Relaxed surfaces of MoCr2O6 (P42/mnm)

Miller indices refer to the conventional cell with roughly a = 4.6 Å, c = 8.8 Å. A slab's termination, or an adsorbate's site, needn't be the most stable one. Unless it was free, the lattice is the bulk crystal's, which may come from another functional.

A (110) slab (12 Cr, 6 Mo and 36 O atoms, net moment 0.9 μB), relaxed in r2SCAN+U:
54
Lattice="6.48 0 0 0 8.8518 0 0 0 23.6508" pbc="T T F"
O 6.479 2.919 7.24
O 6.47 5.821 7.422
O 6.468 8.638 7.451
O 1.976 1.407 8.401
O 4.483 1.404 8.38
Mo 6.47 4.267 8.357
O 1.963 4.376 8.483
O 4.498 4.374 8.468
O 2.001 7.336 8.477
O 4.466 7.333 8.487
Cr 6.472 7.334 8.536
Cr 6.47 1.379 8.558
Cr 3.228 2.899 8.659
Cr 3.232 5.83 8.698
Mo 3.233 8.817 8.805
O 6.467 3.013 9.821
O 6.472 5.996 9.891
O 6.47 8.812 9.89
O 3.24 2.933 10.514
O 3.238 0.013 10.58
O 3.231 5.915 10.566
Mo 6.474 0.009 11.834
O 1.273 1.428 11.801
O 5.191 1.427 11.809
Cr 3.232 1.553 11.83
O 1.297 4.427 11.826
Mo 3.232 4.41 11.834
O 5.167 4.43 11.83
Cr 6.475 5.883 11.796
Cr 3.235 7.349 11.833
Cr 6.469 2.973 11.881
O 1.273 7.445 11.858
O 5.196 7.446 11.865
O 3.231 0.031 13.078
O 3.232 2.947 13.146
O 3.228 5.928 13.1
O 0.003 0.054 13.774
O 6.472 2.888 13.789
O 6.479 5.841 13.826
Mo 3.235 0.038 14.856
Cr 3.234 3.019 15.011
Cr 3.236 5.951 14.962
Cr 0.001 1.504 15.138
Cr 6.477 7.466 15.092
O 1.996 1.513 15.199
O 4.466 1.511 15.206
O 1.973 4.485 15.198
O 4.497 4.481 15.181
O 4.49 7.44 15.228
Mo 6.475 4.567 15.3
O 1.983 7.443 15.257
O 6.467 0.198 16.223
O 6.477 3.035 16.256
O 6.464 5.932 16.401

A (110) slab with H added as an adsorbate (12 Cr, 1 H, 6 Mo and 36 O atoms, net moment 0.1 μB), relaxed in r2SCAN+U with the first 18 atoms held:
55
Lattice="6.48 0 0 0 8.8518 0 0 0 23.6508" pbc="T T F"
O 6.478 2.912 5.972
O 6.469 5.826 6.188
O 6.471 8.631 6.251
O 4.484 1.413 7.139
Mo 6.471 4.235 7.102
O 1.978 1.415 7.154
O 1.955 4.381 7.23
O 4.508 4.378 7.223
O 2.004 7.331 7.219
O 4.465 7.329 7.23
Cr 6.471 1.369 7.328
Cr 6.47 7.298 7.287
Cr 3.23 2.901 7.416
Cr 3.233 5.835 7.452
Mo 3.232 8.818 7.555
O 6.471 3.022 8.567
O 6.472 8.814 8.649
O 6.474 6.074 8.684
O 3.236 0.027 9.334
O 3.238 2.944 9.272
O 3.233 5.929 9.321
Cr 6.476 3.002 10.528
Mo 6.475 0.017 10.608
O 1.268 1.458 10.569
O 5.201 1.459 10.577
Cr 3.233 1.564 10.596
Mo 3.235 4.423 10.587
O 1.299 4.452 10.557
O 5.171 4.452 10.563
Cr 6.477 5.922 10.57
Cr 3.235 7.364 10.591
O 1.283 7.47 10.631
O 5.188 7.472 10.639
O 3.228 0.041 11.841
O 3.232 2.961 11.918
O 3.226 5.931 11.855
O 0.009 3.039 12.527
O 0.006 0.038 12.561
O 0.001 5.849 12.615
Mo 3.239 0.015 13.621
Cr 3.241 5.935 13.718
Cr 3.227 2.992 13.79
Mo 6.463 4.318 13.829
O 4.507 4.467 13.932
Cr 0.002 7.428 13.9
Cr 6.479 1.37 14
O 1.988 1.486 13.981
O 4.481 1.483 13.987
O 1.973 4.476 13.979
O 4.491 7.422 13.981
O 1.999 7.418 14.052
O 6.478 0.056 15.121
O 0.006 3.044 15.092
O 6.434 5.906 15.179
H 0.566 5.936 15.919

A (110) slab with H added as an adsorbate (12 Cr, 1 H, 6 Mo and 36 O atoms, net moment 0.2 μB), relaxed in r2SCAN+U with the first 18 atoms held:
55
Lattice="6.48 0 0 0 8.8518 0 0 0 23.6508" pbc="T T F"
O 6.478 2.912 5.972
O 6.469 5.826 6.188
O 6.471 8.631 6.251
O 4.484 1.413 7.139
Mo 6.471 4.235 7.102
O 1.978 1.415 7.154
O 1.955 4.381 7.23
O 4.508 4.378 7.223
O 2.004 7.331 7.219
O 4.465 7.329 7.23
Cr 6.471 1.369 7.328
Cr 6.47 7.298 7.287
Cr 3.23 2.901 7.416
Cr 3.233 5.835 7.452
Mo 3.232 8.818 7.555
O 6.471 3.022 8.567
O 6.472 8.814 8.649
O 6.474 6.074 8.684
O 3.237 0.022 9.334
O 3.239 2.946 9.273
O 3.233 5.93 9.325
Cr 6.479 5.928 10.52
Mo 6.476 0.025 10.598
O 1.269 1.455 10.585
O 5.199 1.454 10.59
Cr 3.234 1.559 10.591
Cr 6.472 3.006 10.619
Mo 3.235 4.426 10.588
O 1.299 4.461 10.574
O 5.172 4.465 10.579
Cr 3.236 7.363 10.598
O 1.282 7.468 10.624
O 5.192 7.468 10.633
O 3.232 0.04 11.844
O 3.235 2.958 11.898
O 3.227 5.936 11.873
O 0.004 0.033 12.562
O 6.478 3.029 12.628
O 0.013 5.883 12.556
Mo 3.242 0.028 13.624
Cr 3.236 5.946 13.745
Cr 3.244 3 13.759
Mo 6.472 4.593 13.847
Cr 0.001 1.429 13.944
O 4.509 4.46 13.922
Cr 0.003 7.487 13.934
O 2.003 1.498 13.99
O 4.483 1.492 13.962
O 1.974 4.453 13.965
O 1.991 7.432 14.044
O 4.491 7.428 14.023
O 0.002 0.111 15.102
O 6.477 5.825 15.13
O 6.44 2.982 15.174
H 0.46 2.949 15.994

A (110) slab with H added as an adsorbate (12 Cr, 1 H, 6 Mo and 36 O atoms, net moment 1 μB), relaxed in r2SCAN+U with the first 18 atoms held:
55
Lattice="6.48 0 0 0 8.8518 0 0 0 23.6508" pbc="T T F"
O 6.478 2.912 5.972
O 6.469 5.826 6.188
O 6.471 8.631 6.251
O 4.484 1.413 7.139
Mo 6.471 4.235 7.102
O 1.978 1.415 7.154
O 1.955 4.381 7.23
O 4.508 4.378 7.223
O 2.004 7.331 7.219
O 4.465 7.329 7.23
Cr 6.471 1.369 7.328
Cr 6.47 7.298 7.287
Cr 3.23 2.901 7.416
Cr 3.233 5.835 7.452
Mo 3.232 8.818 7.555
O 6.471 3.022 8.567
O 6.472 8.814 8.649
O 6.474 6.074 8.684
O 3.233 0.021 9.334
O 3.234 2.944 9.273
O 3.228 5.928 9.325
Cr 6.476 5.927 10.52
Mo 6.471 0.023 10.605
O 1.264 1.455 10.589
O 5.195 1.455 10.589
Cr 3.229 1.559 10.593
Cr 6.468 3.008 10.609
Mo 3.23 4.421 10.588
O 1.296 4.461 10.568
O 5.166 4.466 10.57
Cr 3.232 7.362 10.599
O 1.278 7.469 10.627
O 5.188 7.466 10.63
O 3.229 0.042 11.844
O 3.23 2.956 11.906
O 3.222 5.929 11.87
O 0.006 5.875 12.549
O 6.473 0.035 12.565
O 6.466 3.063 12.61
Mo 3.232 0.025 13.625
Cr 3.224 5.931 13.74
Cr 3.235 2.992 13.771
Mo 6.458 4.604 13.845
Cr 6.469 1.476 13.899
O 4.499 4.458 13.941
O 1.998 1.487 14.014
O 4.471 1.483 13.975
O 1.965 4.451 13.983
O 1.969 7.416 14.004
O 4.486 7.411 13.994
Cr 6.47 7.538 14
O 6.469 0.005 15.121
O 6.466 5.866 15.114
O 6.441 3 15.174
H 0.548 2.969 15.934

A (110) slab with H added as an adsorbate (12 Cr, 1 H, 6 Mo and 36 O atoms, net moment 1 μB), relaxed in r2SCAN+U with the first 18 atoms held:
55
Lattice="6.48 0 0 0 8.8518 0 0 0 23.6508" pbc="T T F"
O 6.478 2.912 5.972
O 6.469 5.826 6.188
O 6.471 8.631 6.251
O 4.484 1.413 7.139
Mo 6.471 4.235 7.102
O 1.978 1.415 7.154
O 1.955 4.381 7.23
O 4.508 4.378 7.223
O 2.004 7.331 7.219
O 4.465 7.329 7.23
Cr 6.471 1.369 7.328
Cr 6.47 7.298 7.287
Cr 3.23 2.901 7.416
Cr 3.233 5.835 7.452
Mo 3.232 8.818 7.555
O 6.471 3.022 8.567
O 6.472 8.814 8.649
O 6.474 6.074 8.684
O 3.229 0.023 9.327
O 3.23 2.944 9.266
O 3.224 5.929 9.316
Mo 6.468 0.026 10.619
O 1.265 1.451 10.581
O 5.194 1.455 10.568
Cr 3.23 1.563 10.586
Cr 6.467 3.01 10.618
Mo 3.23 4.423 10.59
O 1.295 4.461 10.572
O 5.165 4.462 10.558
Cr 6.471 5.917 10.59
Cr 3.231 7.361 10.588
O 1.275 7.47 10.627
O 5.187 7.468 10.612
O 3.244 0.041 11.826
O 3.234 5.933 11.85
O 3.242 2.954 11.899
O 6.451 0.039 12.54
O 6.45 5.891 12.527
O 6.453 3.037 12.566
Mo 3.208 0.015 13.606
Cr 3.222 5.923 13.715
Cr 3.217 2.992 13.768
Cr 6.457 7.384 13.827
O 1.972 1.482 13.937
Cr 6.456 1.492 13.862
O 1.967 4.461 13.934
O 4.452 1.471 14.02
Mo 6.458 4.421 14.029
O 4.469 4.456 13.956
O 1.965 7.41 13.959
O 4.467 7.417 14.014
O 6.466 3.011 15.108
O 6.46 5.877 15.054
O 0.045 0.009 15.152
H 5.817 0.007 15.801

A (110) slab (12 Cr, 6 Mo and 36 O atoms), relaxed in r2SCAN+U with the first 18 atoms held:
54
Lattice="6.48 0 0 0 8.8518 0 0 0 23.6508" pbc="T T F"
O 6.478 2.912 5.972
O 6.469 5.826 6.188
O 6.471 8.631 6.251
O 4.484 1.413 7.139
Mo 6.471 4.235 7.102
O 1.978 1.415 7.154
O 1.955 4.381 7.23
O 4.508 4.378 7.223
O 2.004 7.331 7.219
O 4.465 7.329 7.23
Cr 6.471 1.369 7.328
Cr 6.47 7.298 7.287
Cr 3.23 2.901 7.416
Cr 3.233 5.835 7.452
Mo 3.232 8.818 7.555
O 6.471 3.022 8.567
O 6.472 8.814 8.649
O 6.474 6.074 8.684
O 3.233 0.024 9.327
O 3.236 2.947 9.266
O 3.228 5.932 9.317
Mo 6.474 0.029 10.609
O 1.269 1.452 10.57
O 5.193 1.452 10.572
Cr 3.232 1.564 10.585
Cr 6.468 3.005 10.646
Mo 3.231 4.427 10.588
O 1.297 4.458 10.575
O 5.167 4.46 10.572
Cr 6.474 5.915 10.594
Cr 3.235 7.365 10.59
O 1.276 7.468 10.622
O 5.191 7.468 10.62
O 3.234 0.043 11.829
O 3.234 2.959 11.893
O 3.231 5.939 11.852
O 6.473 0.044 12.527
O 6.472 5.88 12.533
O 6.471 2.994 12.576
Mo 3.231 0.027 13.609
Cr 3.234 5.938 13.719
Cr 3.231 3.011 13.758
Cr 6.472 7.417 13.829
Cr 6.472 1.432 13.917
O 1.988 1.497 13.94
O 1.979 4.471 13.94
O 4.486 4.468 13.935
O 4.474 1.497 13.953
Mo 6.473 4.441 14.038
O 1.981 7.436 13.993
O 4.486 7.434 13.979
O 6.474 0.126 15.018
O 6.475 3.006 15.087
O 6.468 5.888 15.062
